Relaxed crystal structures

Cu3InSb2 (Cmcm), relaxed in r2SCAN+rVV10:
{"group": "Cmcm", "cell": {"a": 12.382, "b": 7.2, "c": 5.021}, "sites": [["Cu", "4a", 0, 0, 0], ["Cu", "8e", 0.3268, 0, 0], ["In", "4c", 0, 0.3378, 0.25], ["Sb", "8g", 0.162, 0.8266, 0.25]]}

Ag2AuInBi2 (Cmcm), relaxed in r2SCAN+rVV10:
{"group": "Cmcm", "cell": {"a": 13.119, "b": 7.96, "c": 5.571}, "sites": [["Au", "4a", 0, 0, 0], ["Ag", "8e", 0.346, 0, 0], ["In", "4c", 0, 0.3115, 0.25], ["Bi", "8g", 0.1695, 0.8257, 0.25]]}

AgAu2InSb2 (Cmcm), relaxed in r2SCAN+rVV10:
{"group": "Cmcm", "cell": {"a": 13.188, "b": 7.52, "c": 5.557}, "sites": [["Ag", "4a", 0, 0, 0], ["Au", "8e", 0.3345, 0, 0], ["In", "4c", 0, 0.3371, 0.25], ["Sb", "8g", 0.1645, 0.8286, 0.25]]}

Cu2AuInBi2 (Cmcm), relaxed in r2SCAN+rVV10:
{"group": "Cmcm", "cell": {"a": 13.137, "b": 7.454, "c": 5.295}, "sites": [["Au", "4a", 0, 0, 0], ["Cu", "8e", 0.3396, 0, 0], ["In", "4c", 0, 0.3497, 0.25], ["Bi", "8g", 0.1771, 0.8205, 0.25]]}

Cu3InBi2 (Cmcm), relaxed in r2SCAN+rVV10:
{"group": "Cmcm", "cell": {"a": 12.71, "b": 7.458, "c": 5.066}, "sites": [["Cu", "4a", 0, 0, 0], ["Cu", "8e", 0.3376, 0, 0], ["In", "4c", 0, 0.3298, 0.25], ["Bi", "8g", 0.165, 0.829, 0.25]]}

Au3InSb2 (Cmcm), relaxed in r2SCAN+rVV10:
{"group": "Cmcm", "cell": {"a": 13.085, "b": 7.571, "c": 5.552}, "sites": [["Au", "4a", 0, 0, 0], ["Au", "8e", 0.3354, 0, 0], ["In", "4c", 0, 0.3326, 0.25], ["Sb", "8g", 0.1642, 0.829, 0.25]]}

Ag3InSb2 (Cmcm), relaxed in r2SCAN+rVV10:
{"group": "Cmcm", "cell": {"a": 12.978, "b": 7.668, "c": 5.562}, "sites": [["Ag", "4a", 0, 0, 0], ["Ag", "8e", 0.3316, 0, 0], ["In", "4c", 0, 0.3309, 0.25], ["Sb", "8g", 0.1628, 0.8238, 0.25]]}

Ag3InBi2 (Cmcm), relaxed in r2SCAN+rVV10:
{"group": "Cmcm", "cell": {"a": 13.246, "b": 7.878, "c": 5.583}, "sites": [["Ag", "4a", 0, 0, 0], ["Ag", "8e", 0.3434, 0, 0], ["In", "4c", 0, 0.3193, 0.25], ["Bi", "8g", 0.1686, 0.8281, 0.25]]}
